Relaxed point defects in CuGaSe2 (P-4m2)

Each is one defect in a periodic cell, named by the atoms that it adds and removes. Nearby atoms may have rearranged, and its site needn't be the most stable one. Unless it was free, the lattice is the bulk crystal's, which may come from another functional.

One Se vacancy (Cu12Ga12Se23, charge +2), relaxed in r2SCAN:
47
Lattice="-3.929 -7.8579 -5.6462 3.929 -7.8579 5.6462 -7.8579 3.929 5.6462" pbc="T T T"
Ga -6.477 -5.894 -2.429
Se -2.053 -11.798 -1.412
Se -1.982 -3.9 -1.355
Se -5.814 -7.884 -1.34
Se -1.996 -7.896 -1.343
Se -5.811 -3.9 -1.343
Cu -7.833 -7.838 -0.055
Cu -0.012 -7.912 0.027
Cu -7.79 -3.979 0.003
Cu -0.004 -3.886 0.02
Cu -3.9 -7.843 0.103
Cu -3.886 -3.943 0.088
Se -0.018 -5.899 1.335
Se -7.78 -1.98 1.347
Se -0.035 -9.901 1.378
Se -3.952 -9.835 1.37
Se -7.835 -5.916 1.377
Se -3.911 -5.887 1.4
Se -3.893 -1.957 1.367
Se 0.009 -1.895 1.372
Ga -5.936 -9.811 2.794
Ga -2.009 -9.802 2.809
Ga -9.8 -5.905 2.789
Ga -5.871 -5.888 2.84
Ga -1.941 -5.891 2.835
Ga -5.812 -1.97 2.843
Ga -1.953 -1.985 2.814
Ga -9.282 -1.975 3.174
Se 1.898 -7.847 4.223
Se -5.819 -11.775 4.251
Se -5.832 -7.873 4.267
Se -1.951 -7.861 4.271
Se -5.904 -3.927 4.284
Se -1.966 -3.928 4.275
Se -5.901 0.008 4.268
Cu -7.882 -7.452 5.225
Cu -3.933 -3.918 5.623
Cu -3.886 -7.863 5.666
Cu -0.015 -7.872 5.657
Cu -0.04 -3.924 5.68
Se -3.974 -5.887 6.977
Se -0.084 -5.905 6.994
Se -3.941 -1.953 6.976
Ga -5.908 -5.888 8.424
Ga -5.898 -1.959 8.406
Ga -2.064 -5.896 8.455
Cu -3.934 -4.338 10.875

One Se vacancy (Cu12Ga12Se23, charge -2), relaxed in r2SCAN:
47
Lattice="-3.929 -7.8579 -5.6462 3.929 -7.8579 5.6462 -7.8579 3.929 5.6462" pbc="T T T"
Ga -2.385 -5.898 -3.095
Ga -1.933 -9.762 -2.732
Se -5.827 -7.746 -1.507
Se -5.837 -4.031 -1.48
Se -2.051 -11.799 -1.347
Se -1.92 -7.863 -1.314
Se -1.908 -3.94 -1.324
Cu -3.952 -7.894 -0.052
Cu -7.749 -7.817 -0.083
Cu -7.711 -3.937 0.011
Cu -3.932 -3.91 -0.044
Cu 0.014 -7.918 0.069
Cu 0.032 -3.908 0.055
Se -3.959 -9.807 1.412
Se -7.85 -5.914 1.404
Se -3.943 -5.905 1.359
Se -0.006 -5.912 1.396
Se -7.837 -1.991 1.402
Se -3.914 -1.989 1.397
Se 0.031 -1.938 1.442
Se -0.022 -9.879 1.457
Ga -1.377 -13.676 2.086
Ga -5.885 -5.885 2.843
Ga -2 -5.892 2.84
Ga 1.968 -5.892 2.836
Ga -5.91 -1.951 2.802
Ga -2.009 -9.883 2.921
Ga 1.94 -9.876 2.933
Ga -5.908 -9.84 2.86
Ga -1.974 -1.892 2.886
Se -5.839 -11.784 4.324
Se -5.89 -7.871 4.328
Se -1.985 -7.853 4.287
Se 1.895 -7.839 4.313
Se -5.885 -3.925 4.297
Se -1.985 -3.912 4.276
Se -5.875 -0.007 4.304
Cu -7.873 3.645 5.438
Cu -7.924 -7.671 5.512
Cu -3.912 -7.878 5.729
Cu -0.071 -7.842 5.736
Cu -3.931 -3.915 5.681
Cu -0.083 -3.944 5.742
Se -3.926 -1.926 7.025
Se -4.012 -5.878 7.066
Se -0.082 -5.891 7.069
Ga -1.991 -5.91 8.46

One Se vacancy (Cu12Ga12Se23, charge +1, atomic moments summing to 0.6 μB), relaxed in r2SCAN:
47
Lattice="-3.929 -7.8579 -5.6462 3.929 -7.8579 5.6462 -7.8579 3.929 5.6462" pbc="T T T"
Ga -5.741 -5.892 -2.939
Se -2.075 -11.793 -1.408
Se -5.904 -7.844 -1.366
Se -5.897 -3.931 -1.371
Se -2.03 -7.894 -1.326
Se -2.011 -3.896 -1.331
Cu -0.043 -7.919 0.033
Cu -7.82 -3.951 0.037
Cu -3.998 -3.92 0.047
Cu -0.019 -3.892 0.017
Cu -4.012 -7.863 0.059
Se -0.026 -5.902 1.349
Se -0.025 -9.901 1.396
Se -3.931 -9.837 1.374
Se -7.843 -5.91 1.383
Se -3.941 -5.889 1.376
Se -7.793 -1.967 1.37
Se -3.906 -1.96 1.378
Se -0.016 -1.902 1.391
Ga -5.903 -9.825 2.798
Ga -9.811 -5.897 2.791
Ga -5.879 -5.889 2.842
Ga -1.98 -5.884 2.827
Ga -1.996 -9.836 2.862
Ga -5.814 -1.96 2.859
Ga -1.975 -1.939 2.871
Ga -9.336 -1.969 3.171
Se 1.87 -7.854 4.241
Se -5.834 -11.774 4.273
Se -5.856 -7.876 4.279
Se -1.975 -7.853 4.268
Se -5.923 -3.931 4.295
Se -1.99 -3.926 4.272
Se -5.902 0.01 4.288
Cu -7.912 -7.484 5.267
Cu -3.951 -3.942 5.636
Cu -3.932 -0.005 5.65
Cu -0.059 -7.852 5.682
Cu -3.905 -7.846 5.673
Cu -0.075 -3.944 5.686
Se -3.917 -5.89 7.023
Se -0.002 -5.898 7.007
Se -3.932 -1.975 6.998
Ga -5.881 -5.888 8.434
Ga -5.897 -1.966 8.423
Ga -1.927 -5.895 8.463
Cu -3.959 -4.317 10.905

One Se vacancy (Cu12Ga12Se23, charge -1, atomic moments summing to 0.7 μB), relaxed in r2SCAN:
47
Lattice="-3.929 -7.8579 -5.6462 3.929 -7.8579 5.6462 -7.8579 3.929 5.6462" pbc="T T T"
Ga -5.339 -5.875 -3.058
Ga -2.457 -5.896 -2.994
Ga -1.962 -9.765 -2.763
Se -2.04 -11.797 -1.38
Se -5.89 -7.805 -1.381
Se -5.873 -3.963 -1.369
Se -1.933 -3.952 -1.356
Se -1.955 -7.844 -1.34
Cu -3.942 -7.877 -0.019
Cu 0.004 -7.912 0.047
Cu -7.858 -7.841 -0.015
Cu -3.908 -3.899 -0.018
Cu 0.016 -3.876 0.048
Cu -7.79 -3.903 0.067
Se -0.004 -9.883 1.438
Se -3.923 -9.82 1.395
Se -7.873 -5.902 1.394
Se -3.926 -5.89 1.359
Se -0.006 -5.898 1.37
Se -7.964 -1.97 1.427
Se -3.959 -1.974 1.411
Se -0.022 -1.907 1.443
Ga -5.893 -9.842 2.816
Ga -5.883 -5.881 2.817
Ga -1.981 -5.891 2.84
Ga -5.977 -1.958 2.803
Ga -1.988 -9.866 2.905
Ga -2.021 -1.908 2.897
Se -5.811 -11.8 4.269
Se -5.841 -7.868 4.272
Se -1.953 -7.853 4.294
Se 1.903 -7.868 4.27
Se -5.905 -3.931 4.279
Se -1.964 -3.922 4.288
Se -5.902 0.004 4.275
Cu -7.877 -7.489 5.326
Cu -7.846 3.532 5.31
Cu -3.938 -3.941 5.639
Cu -3.895 -7.9 5.704
Cu -0.032 -7.839 5.728
Cu -0.044 -3.959 5.729
Se -3.921 -5.894 7.027
Se -3.928 -1.962 7.009
Se 0.106 -5.895 7.071
Ga -1.885 -5.917 8.422
Ga -5.86 -5.958 8.514
Ga -5.887 -1.975 8.457

One Cu vacancy (Cu11Ga12Se24, charge -1), relaxed in r2SCAN:
47
Lattice="-3.929 -7.8579 -5.6462 3.929 -7.8579 5.6462 -7.8579 3.929 5.6462" pbc="T T T"
Ga -2.02 -9.835 -2.839
Ga -5.861 -5.89 -2.845
Ga -2.011 -5.876 -2.836
Se -1.945 -11.791 -1.371
Se -5.903 -7.852 -1.369
Se -1.956 -7.858 -1.377
Se -5.905 -3.93 -1.374
Se -1.956 -3.921 -1.366
Cu -7.926 -3.933 -0.072
Cu -3.918 -11.794 -0.001
Cu -3.926 -7.86 -0.016
Cu 0.004 -7.863 0.009
Cu -3.931 -3.93 0.002
Cu 0.009 -11.863 0.056
Cu 0.007 -3.866 0.057
Se -0.005 -13.851 1.357
Se -3.932 -9.824 1.37
Se 0.005 -9.841 1.36
Se -7.881 -5.882 1.369
Se -3.943 -5.899 1.375
Se 0.002 -5.885 1.364
Se -7.876 -1.979 1.364
Se -3.928 -1.961 1.375
Se -0.015 -1.877 1.353
Ga -5.896 -9.863 2.834
Ga -1.957 -9.826 2.815
Ga 1.959 -9.786 2.846
Ga -5.92 -5.901 2.826
Ga -1.96 -5.891 2.817
Ga -1.93 -1.964 2.813
Ga -5.906 -1.948 2.814
Ga 1.956 -5.931 2.851
Se -5.987 -11.785 4.281
Se -5.893 -7.87 4.27
Se -1.939 -7.858 4.272
Se 2.064 -7.859 4.291
Se -5.886 -3.923 4.271
Se -1.964 -3.93 4.273
Se -5.904 0.013 4.268
Cu -3.919 -7.871 5.641
Cu 0.072 -7.867 5.592
Cu -3.927 -3.935 5.664
Cu -3.941 0.008 5.65
Se -3.93 -5.909 7.018
Se 0.007 -5.905 7.01
Se -3.941 -1.958 7.015
Ga -1.947 -5.85 8.478

One Ga vacancy (Cu12Ga11Se24, charge -3), relaxed in r2SCAN:
47
Lattice="-3.929 -7.8579 -5.6462 3.929 -7.8579 5.6462 -7.8579 3.929 5.6462" pbc="T T T"
Cu -3.959 -7.794 -5.575
Ga -5.803 -5.884 -2.924
Ga -1.98 -9.737 -2.712
Se -1.949 -11.798 -1.37
Se -5.89 -7.84 -1.38
Se -1.959 -7.8 -1.435
Se -1.964 -3.987 -1.444
Se -5.911 -3.938 -1.391
Cu -0.055 -7.89 -0.052
Cu -3.877 -3.898 -0.069
Cu -0.069 -3.892 -0.053
Cu -3.923 -11.789 0.003
Cu -3.86 -7.874 -0.049
Cu -7.859 -7.849 -0.006
Cu -0.01 -11.858 0.066
Cu -7.828 -3.866 0.062
Se -3.939 -5.885 1.34
Se 0.003 -5.892 1.336
Se -3.951 -9.816 1.382
Se 0.007 -9.818 1.374
Se -7.876 -5.898 1.39
Se -7.928 -1.957 1.438
Se -3.924 -1.966 1.37
Se 0.016 -1.971 1.383
Se 0.079 -13.756 1.459
Ga -5.981 -1.95 2.715
Ga -1.948 -9.841 2.815
Ga -5.9 -5.886 2.821
Ga -1.964 -5.891 2.784
Ga 1.939 -5.891 2.832
Ga -1.953 -1.927 2.8
Ga 1.937 -9.906 2.929
Ga -5.9 -9.832 2.863
Se -5.898 -11.791 4.314
Se -5.889 -7.853 4.294
Se -1.971 -7.846 4.252
Se 1.972 -7.843 4.269
Se -5.886 -3.911 4.254
Se -1.959 -3.922 4.251
Se -5.896 -0.003 4.264
Cu 0 -7.855 5.635
Cu -3.931 -3.936 5.637
Cu -3.895 -7.914 5.705
Se -3.957 -5.888 7.032
Se -0.032 -5.892 7.028
Se -3.932 -1.965 7.023
Ga -1.992 -5.889 8.481

One Ga vacancy (Cu12Ga11Se24, charge -2, atomic moments summing to 0.8 μB), relaxed in r2SCAN:
47
Lattice="-3.929 -7.8579 -5.6462 3.929 -7.8579 5.6462 -7.8579 3.929 5.6462" pbc="T T T"
Ga -5.818 -5.891 -2.915
Ga -1.962 -9.737 -2.741
Se -1.948 -11.793 -1.379
Se -5.893 -7.847 -1.389
Se -1.96 -7.816 -1.417
Se -1.973 -3.969 -1.427
Se -5.909 -3.94 -1.397
Cu -3.872 -7.882 -0.053
Cu -3.888 -3.904 -0.057
Cu -3.918 -11.79 0
Cu -0.058 -7.899 -0.043
Cu -7.861 -7.844 -0.007
Cu -0.078 -3.888 -0.046
Cu -0.043 -15.637 0.074
Cu -0.016 -11.871 0.065
Cu -7.83 -3.828 0.058
Se -3.943 -5.892 1.341
Se 0.011 -5.894 1.338
Se -3.949 -9.819 1.374
Se 0.013 -9.833 1.363
Se -7.868 -5.882 1.373
Se -3.934 -1.967 1.363
Se 0.012 -1.959 1.375
Se 0.089 -13.754 1.477
Se -7.956 -1.957 1.482
Ga -5.984 -1.949 2.728
Ga -1.956 -9.839 2.815
Ga -5.902 -5.883 2.821
Ga -1.968 -5.892 2.788
Ga 1.96 -5.89 2.82
Ga -1.968 -1.939 2.802
Ga 1.964 -9.9 2.905
Ga -5.898 -9.826 2.856
Se -5.902 -11.777 4.311
Se -5.885 -7.851 4.294
Se -1.961 -7.852 4.251
Se 1.967 -7.844 4.261
Se -5.884 -3.914 4.259
Se -1.955 -3.926 4.25
Se -5.898 0.003 4.269
Cu 0.004 -7.85 5.644
Cu -3.929 -3.947 5.641
Cu -3.895 -7.94 5.706
Se -3.941 -5.901 7.026
Se -0.03 -5.887 7.025
Se -3.922 -1.965 7.012
Ga -1.986 -5.884 8.489

One interstitial Se atom (Cu12Ga12Se25, charge -2), relaxed in r2SCAN:
49
Lattice="-3.929 -7.8579 -5.6462 3.929 -7.8579 5.6462 -7.8579 3.929 5.6462" pbc="T T T"
Cu -4.259 -7.699 -5.203
Ga -6.397 -5.748 -2.668
Se -1.964 -11.764 -1.418
Se -1.969 -7.786 -1.398
Se -1.994 -3.981 -1.432
Se -5.913 -7.807 -1.328
Se -6.015 -3.806 -1.182
Cu -0.043 -11.809 0.013
Cu -3.896 -7.816 -0.013
Cu -0.024 -7.823 -0.01
Cu -3.924 -3.971 -0.021
Cu -7.791 -7.701 0.121
Se -9.878 -3.032 0.43
Cu -7.581 -3.618 0.556
Se -3.909 -9.832 1.256
Se -0.051 -9.806 1.342
Se 0.015 -5.861 1.35
Se -3.921 -5.908 1.413
Se -3.766 -2.033 1.407
Se -0.01 -1.997 1.401
Se -7.743 -5.797 1.499
Se -0.569 -13.504 1.64
Se -7.44 -1.587 1.706
Ga -9.905 -1.996 2.563
Ga -5.885 -9.995 2.721
Ga -2.016 -9.871 2.799
Ga 1.907 -9.882 2.798
Ga -1.936 -5.884 2.809
Ga -9.801 -5.807 2.816
Ga -1.882 -1.937 2.901
Ga -5.832 -6.024 2.973
Ga -5.584 -1.922 3.017
Se -5.554 -12.127 3.637
Se -1.874 -7.884 4.2
Se 2.134 -7.896 4.202
Se -5.895 -8.077 4.303
Se -5.87 -3.964 4.32
Se -1.968 -3.945 4.301
Se -5.789 0.093 4.371
Cu 0.161 -8.071 5.492
Cu -3.843 -7.943 5.498
Cu -7.869 0.019 5.558
Cu 0.016 -4.029 5.657
Cu -3.926 -3.882 5.681
Se -0.124 -6.131 6.794
Se -4.144 -5.95 6.826
Se -3.944 -1.906 6.977
Ga -2.153 -6.198 8.113
Ga -5.875 -1.957 8.459

One interstitial Se atom (Cu12Ga12Se25, charge -1, atomic moments summing to 0.8 μB), relaxed in r2SCAN:
49
Lattice="-3.929 -7.8579 -5.6462 3.929 -7.8579 5.6462 -7.8579 3.929 5.6462" pbc="T T T"
Cu -4.3 -7.656 -5.133
Ga -6.315 -5.835 -2.679
Se -1.973 -11.741 -1.434
Se -1.984 -3.939 -1.405
Se -5.901 -7.85 -1.334
Se -1.955 -7.807 -1.342
Se -6.012 -3.852 -1.246
Cu -0.041 -11.746 -0.051
Cu -3.908 -7.831 0.003
Cu -3.948 -3.974 -0.031
Cu -7.821 -7.757 0.074
Cu -7.649 -3.676 0.451
Se -9.899 -3.016 0.633
Se -3.912 -9.838 1.285
Se 0.025 -5.859 1.346
Se -0.027 -9.802 1.354
Se -3.92 -5.909 1.398
Se -3.759 -2.024 1.37
Se -0.006 -2.002 1.379
Se -7.768 -5.855 1.46
Se -0.51 -13.422 1.628
Se -7.454 -1.649 1.635
Ga -5.899 -9.99 2.71
Ga -9.88 -1.964 2.724
Ga -2.001 -9.855 2.797
Ga 1.941 -9.846 2.789
Ga -1.929 -5.891 2.798
Ga -9.806 -5.79 2.809
Ga -5.835 -6.022 2.925
Ga -1.887 -1.973 2.878
Ga -5.582 -1.984 2.956
Se -5.779 -12.078 3.782
Se -1.86 -7.877 4.209
Se 2.126 -7.862 4.212
Se -5.894 -8.054 4.272
Se -5.863 -3.993 4.302
Se -1.956 -3.954 4.293
Se -5.805 0.033 4.302
Cu 0.162 -8.003 5.523
Cu -3.846 -7.942 5.48
Cu 0.024 -3.994 5.648
Cu -7.844 0.006 5.557
Cu -7.847 -3.898 5.656
Cu -3.918 -3.911 5.666
Se -0.102 -6.059 6.843
Se -4.102 -5.972 6.832
Se -3.95 -1.93 6.957
Ga -2.114 -6.142 8.153
Ga -5.869 -1.936 8.45

One interstitial Ga atom (Cu12Ga13Se24, charge +3), relaxed in r2SCAN:
49
Lattice="-3.929 -7.8579 -5.6462 3.929 -7.8579 5.6462 -7.8579 3.929 5.6462" pbc="T T T"
Cu -3.898 -7.859 -5.521
Ga -6.106 -5.694 -2.855
Ga -3.884 -7.87 -2.805
Se -5.991 -7.869 -1.491
Se -1.794 -7.866 -1.447
Se -5.891 -3.853 -1.362
Se -1.97 -11.855 -1.313
Se -1.915 -3.852 -1.302
Cu -3.912 -7.878 -0.168
Cu -7.864 -3.904 -0.054
Cu -3.92 -3.961 -0.017
Se -3.939 -9.8 1.315
Se -7.752 -5.872 1.293
Se -3.895 -5.933 1.287
Se -3.977 -1.976 1.275
Se -7.802 -1.94 1.293
Se 0.018 -9.874 1.412
Se 0.048 -5.871 1.403
Se 0.018 -13.661 1.473
Se 0.047 -2.068 1.452
Ga -5.883 -9.816 2.799
Ga -1.994 -9.771 2.788
Ga -9.574 -6.096 2.819
Ga -5.811 -5.918 2.787
Ga -1.964 -5.933 2.781
Ga -2.15 -2.173 2.79
Ga -5.884 -1.966 2.791
Ga -9.601 -1.764 2.835
Se -5.835 -7.861 4.245
Se -1.946 -7.846 4.249
Se -5.909 -3.938 4.212
Se -5.787 0.015 4.21
Se -5.906 -11.761 4.284
Se 2.007 -7.858 4.334
Se -2.009 -4.006 4.289
Cu -7.808 -7.737 5.507
Cu -7.734 -0.152 5.501
Cu 0.003 -7.852 5.607
Cu -3.886 -7.826 5.627
Cu -3.991 -3.965 5.614
Cu -0.045 -3.902 5.64
Cu -7.65 -3.95 5.816
Cu -4.011 -0.036 5.778
Se -0.091 -5.878 6.939
Se -3.951 -5.897 7.005
Se -3.921 -2.021 7.01
Ga -5.857 -5.844 8.486
Ga -2.016 -5.838 8.456
Ga -5.841 -2.013 8.498

Se in place of one Cu atom (Cu11Ga12Se25, charge +1), loosely relaxed in r2SCAN:
48
Lattice="-3.929 -7.8579 -5.6462 3.929 -7.8579 5.6462 -7.8579 3.929 5.6462" pbc="T T T"
Ga -6.058 -5.878 -2.773
Se -1.972 -11.86 -1.357
Se -5.903 -7.845 -1.362
Se -5.851 -3.902 -1.382
Se -1.977 -7.851 -1.347
Se -1.955 -3.848 -1.349
Cu -3.939 -7.84 0.004
Cu -7.758 -3.931 0.035
Cu -3.907 -3.907 0.022
Se -11.16 -3.929 0.576
Se -3.955 -9.824 1.312
Se -0.052 -9.838 1.315
Se -0.049 -5.879 1.332
Se -3.976 -1.934 1.342
Se -7.875 -5.901 1.37
Se -3.964 -5.879 1.35
Se -7.887 -1.958 1.358
Se -0.015 -13.521 1.566
Se -0.017 -2.188 1.572
Ga -5.943 -9.769 2.718
Ga -2.004 -9.81 2.783
Ga 1.901 -9.793 2.77
Ga -5.909 -5.885 2.816
Ga -2.004 -5.897 2.795
Ga 1.908 -5.931 2.777
Ga -5.931 -1.961 2.805
Ga -9.743 -5.927 2.928
Ga -2.124 -1.969 2.89
Ga -9.745 -1.919 2.927
Se -5.653 -11.796 4.063
Se -5.889 -7.871 4.236
Se -1.97 -7.862 4.237
Se 1.986 -7.865 4.165
Se -5.887 0.013 4.242
Se -1.991 -3.951 4.28
Se -5.913 -3.92 4.252
Cu 0.043 -7.878 5.515
Cu -7.853 -7.851 5.573
Cu -3.923 -7.891 5.602
Cu -7.857 -3.925 5.645
Cu -3.956 -3.945 5.626
Cu -0.014 -3.947 5.64
Cu -7.839 -0.005 5.588
Cu -3.941 0.01 5.643
Se -3.995 -5.926 6.948
Se -0.038 -5.937 6.942
Se -3.985 -1.969 6.96
Ga -2.033 -5.957 8.354

Se in place of one Ga atom (Cu12Ga11Se25, charge +1), loosely relaxed in r2SCAN:
48
Lattice="-3.929 -7.8579 -5.6462 3.929 -7.8579 5.6462 -7.8579 3.929 5.6462" pbc="T T T"
Ga -1.96 -9.861 -2.809
Ga -5.911 -5.909 -2.836
Se -1.985 -11.809 -1.363
Se -5.904 -7.849 -1.362
Se -5.848 -3.946 -1.391
Se -2.014 -8.018 -1.209
Se -1.948 -3.761 -1.228
Cu -7.824 -3.945 -0.054
Cu -0.017 -7.884 0.037
Cu -3.916 -3.89 0.048
Cu -3.987 -7.874 0.075
Cu 0.011 -3.903 0.058
Se -0.095 -13.773 1.237
Se -7.733 -1.948 1.2
Se -3.932 -9.851 1.385
Se 0.018 -9.856 1.378
Se -7.877 -5.88 1.369
Se -3.954 -5.879 1.38
Se 0.003 -5.899 1.376
Se -3.916 -1.931 1.383
Se 0.005 -1.938 1.406
Ga -5.908 -9.82 2.812
Ga -1.952 -9.828 2.819
Ga -5.918 -5.878 2.825
Ga -1.971 -5.877 2.816
Ga -5.875 -1.953 2.829
Ga -1.963 -1.961 2.849
Se -9.75 -1.981 2.865
Se -5.878 -11.797 4.249
Se -1.933 -7.852 4.252
Se -5.901 -7.849 4.253
Se 1.96 -7.845 4.273
Se -5.928 -3.915 4.269
Se -1.98 -3.928 4.283
Se -5.905 0.006 4.276
Cu -7.874 -7.874 5.609
Cu -3.909 -7.827 5.579
Cu 0.006 -7.842 5.643
Cu -3.958 -3.929 5.63
Cu -0.021 -3.939 5.647
Cu -3.944 0.008 5.654
Se -3.93 -5.895 7.001
Se -0.014 -5.894 7.003
Se -3.936 -1.967 6.999
Ga -5.877 -5.855 8.457
Ga -1.967 -5.903 8.455
Ga -5.879 -1.966 8.463
Cu -3.919 -3.942 11.246

Cu in place of one Se atom (Cu13Ga12Se23, charge +1), relaxed in r2SCAN:
48
Lattice="-3.929 -7.8579 -5.6462 3.929 -7.8579 5.6462 -7.8579 3.929 5.6462" pbc="T T T"
Ga -5.747 -5.89 -2.936
Ga -2.082 -5.899 -2.908
Ga -1.955 -9.786 -2.781
Se -2.027 -11.797 -1.355
Se -5.912 -7.809 -1.386
Se -1.958 -7.832 -1.356
Se -5.867 -3.963 -1.388
Se -1.916 -3.958 -1.367
Cu -7.868 -7.854 0.017
Cu -3.939 -7.856 -0.036
Cu -7.788 -3.943 0.034
Cu -3.894 -3.931 -0.026
Cu 0.011 -7.901 0.053
Cu 0.035 -3.882 0.076
Cu 0.022 -13.75 1.162
Se 0.002 -9.884 1.416
Se -3.926 -9.809 1.374
Se -7.865 -5.907 1.399
Se -3.941 -5.898 1.366
Se -0.008 -5.9 1.383
Se -7.866 -1.981 1.372
Se -3.967 -1.985 1.388
Se -0.018 -1.888 1.427
Ga -5.881 -9.817 2.811
Ga -5.888 -5.882 2.834
Ga -1.992 -5.884 2.828
Ga -5.922 -1.971 2.849
Ga -1.987 -9.841 2.86
Ga -2.02 -1.926 2.858
Se -5.823 -11.768 4.29
Se -5.846 -7.876 4.304
Se -1.954 -7.856 4.278
Se 1.917 -7.858 4.284
Se -5.902 -3.936 4.3
Se -1.976 -3.911 4.273
Se -5.897 0.005 4.285
Cu -7.873 -7.682 5.456
Cu -3.93 -3.936 5.642
Cu -3.881 -7.88 5.686
Cu -0.037 -7.861 5.694
Cu -0.063 -3.925 5.685
Se -3.906 -5.889 7.024
Se 0.021 -5.885 7.011
Se -3.918 -1.97 7.021
Ga -5.854 -5.936 8.489
Ga -1.934 -5.903 8.473
Ga -5.884 -1.965 8.457
Cu -3.92 -4.107 11.093

Cu in place of one Se atom (Cu13Ga12Se23, charge -1), relaxed in r2SCAN:
48
Lattice="-3.929 -7.8579 -5.6462 3.929 -7.8579 5.6462 -7.8579 3.929 5.6462" pbc="T T T"
Ga -5.816 -5.896 -3.23
Ga -1.924 -9.76 -2.747
Se -5.886 -7.786 -1.432
Se -1.911 -7.804 -1.371
Se -5.893 -4.016 -1.447
Se -1.91 -3.984 -1.373
Se -2.027 -11.787 -1.342
Cu -3.918 -7.863 -0.067
Cu -3.923 -3.934 -0.071
Cu -7.796 -7.843 -0.002
Cu -7.767 -3.943 0.035
Cu 0.006 -7.903 0.061
Cu 0.006 -3.907 0.055
Cu 0.049 -13.754 1.176
Se -3.934 -5.897 1.348
Se -0.041 -9.872 1.437
Se -3.964 -9.8 1.377
Se -7.839 -5.906 1.415
Se 0 -5.904 1.389
Se -7.651 -1.974 1.379
Se -3.858 -2.003 1.373
Se 0.036 -1.928 1.437
Ga -9.863 -1.962 2.511
Ga -5.862 -5.876 2.842
Ga -1.99 -5.887 2.823
Ga 1.959 -5.891 2.847
Ga -5.79 -1.952 2.849
Ga -2.032 -9.876 2.885
Ga 1.916 -9.882 2.909
Ga -5.899 -9.823 2.857
Ga -1.955 -1.913 2.877
Se -5.857 -11.764 4.337
Se -5.855 -7.861 4.322
Se -1.979 -7.857 4.26
Se 1.896 -7.851 4.307
Se -5.87 -3.929 4.312
Se -1.982 -3.916 4.274
Se -5.873 0.004 4.327
Cu -7.879 -7.677 5.501
Cu -7.888 3.74 5.508
Cu -3.885 -7.854 5.718
Cu -0.063 -7.873 5.703
Cu -3.918 -3.928 5.689
Cu -0.06 -3.927 5.706
Se -0.21 -5.896 7.012
Se -4.015 -5.879 7.077
Se -3.93 -1.949 7.051
Ga -2.05 -5.897 8.515

Cu in place of one Se atom (Cu13Ga12Se23, charge -3), loosely relaxed in r2SCAN:
48
Lattice="-3.929 -7.8579 -5.6462 3.929 -7.8579 5.6462 -7.8579 3.929 5.6462" pbc="T T T"
Cu -3.893 -7.074 -4.248
Ga -5.611 -5.85 -3.166
Ga -2.194 -5.901 -3.098
Ga -1.988 -9.749 -2.645
Se -5.921 -3.977 -1.372
Se -1.863 -11.782 -1.287
Se -5.927 -7.812 -1.324
Se -1.887 -7.785 -1.261
Se -1.937 -4.014 -1.344
Cu -3.889 -11.808 -0.005
Cu -3.925 -7.872 -0.011
Cu -3.937 -3.912 -0.021
Cu 0.034 -8.017 0.14
Cu -7.861 -7.812 0.07
Cu -7.847 -3.923 0.062
Cu -0.013 -3.796 0.09
Cu -0.025 -12.656 0.677
Se -0.051 -10.161 1.353
Se -3.945 -9.829 1.389
Se -3.919 -5.887 1.386
Se 0.048 -5.881 1.397
Se -7.763 -1.955 1.41
Se -3.905 -1.991 1.443
Se -0.011 -1.678 1.438
Se -7.864 -5.865 1.478
Ga -1.943 -5.888 2.816
Ga 1.904 -9.957 2.86
Ga -1.981 -9.903 2.863
Ga -5.871 -9.809 2.886
Ga -5.863 -5.923 2.914
Ga 1.98 -5.874 2.93
Ga -5.888 -1.95 2.879
Ga -1.954 -1.889 2.915
Se 1.873 -7.962 4.238
Se -1.969 -7.875 4.242
Se -5.886 -11.814 4.281
Se -5.874 -3.925 4.34
Se -1.944 -3.927 4.281
Se -5.903 0.03 4.334
Se -6.001 -7.9 4.375
Cu -7.933 -10.602 4.704
Cu -3.953 -7.892 5.62
Cu -0.051 -7.89 5.703
Cu -3.905 -3.931 5.707
Se -3.971 -5.925 7.042
Se -0.073 -5.91 7.011
Se -3.911 -1.947 7.05
Ga -1.971 -5.911 8.455

Cu in place of one Se atom (Cu13Ga12Se23, charge -2, atomic moments summing to 0.6 μB), relaxed in r2SCAN:
48
Lattice="-3.929 -7.8579 -5.6462 3.929 -7.8579 5.6462 -7.8579 3.929 5.6462" pbc="T T T"
Ga -5.722 -5.904 -3.194
Ga -1.947 -9.755 -2.746
Se -5.889 -7.812 -1.406
Se -1.92 -7.802 -1.365
Se -5.894 -3.991 -1.428
Se -1.923 -3.983 -1.373
Se -2.021 -11.778 -1.349
Cu -3.918 -7.873 -0.05
Cu -3.922 -3.915 -0.065
Cu 0.009 -7.9 0.045
Cu -7.812 -7.841 0.012
Cu -7.777 -3.93 0.044
Cu 0.002 -3.897 0.035
Cu 0.054 -13.768 1.081
Se -3.916 -5.889 1.338
Se -0.052 -9.875 1.401
Se -3.966 -9.807 1.389
Se -7.835 -5.897 1.422
Se 0.009 -5.895 1.373
Se -7.691 -1.97 1.402
Se -3.875 -1.993 1.384
Se 0.01 -1.921 1.411
Ga -9.951 -1.961 2.532
Ga -5.846 -5.884 2.845
Ga -1.967 -5.888 2.808
Ga -2.016 -9.871 2.88
Ga 1.903 -9.885 2.904
Ga -5.905 -9.829 2.868
Ga 1.956 -5.892 2.868
Ga -5.818 -1.954 2.854
Ga -1.958 -1.916 2.876
Se -5.86 -11.774 4.334
Se -5.86 -7.865 4.323
Se 1.895 -7.862 4.301
Se -1.978 -7.849 4.259
Se -5.863 -3.93 4.316
Se -1.977 -3.926 4.267
Se -5.874 0.009 4.323
Cu -7.88 -7.723 5.51
Cu -3.888 -7.859 5.721
Cu -0.059 -7.865 5.705
Cu -3.914 -3.931 5.701
Cu -0.052 -3.93 5.703
Se -0.155 -5.894 7.023
Se -3.999 -5.885 7.08
Se -3.931 -1.947 7.056
Ga -2.014 -5.893 8.502
Cu -3.961 -4.094 11.146
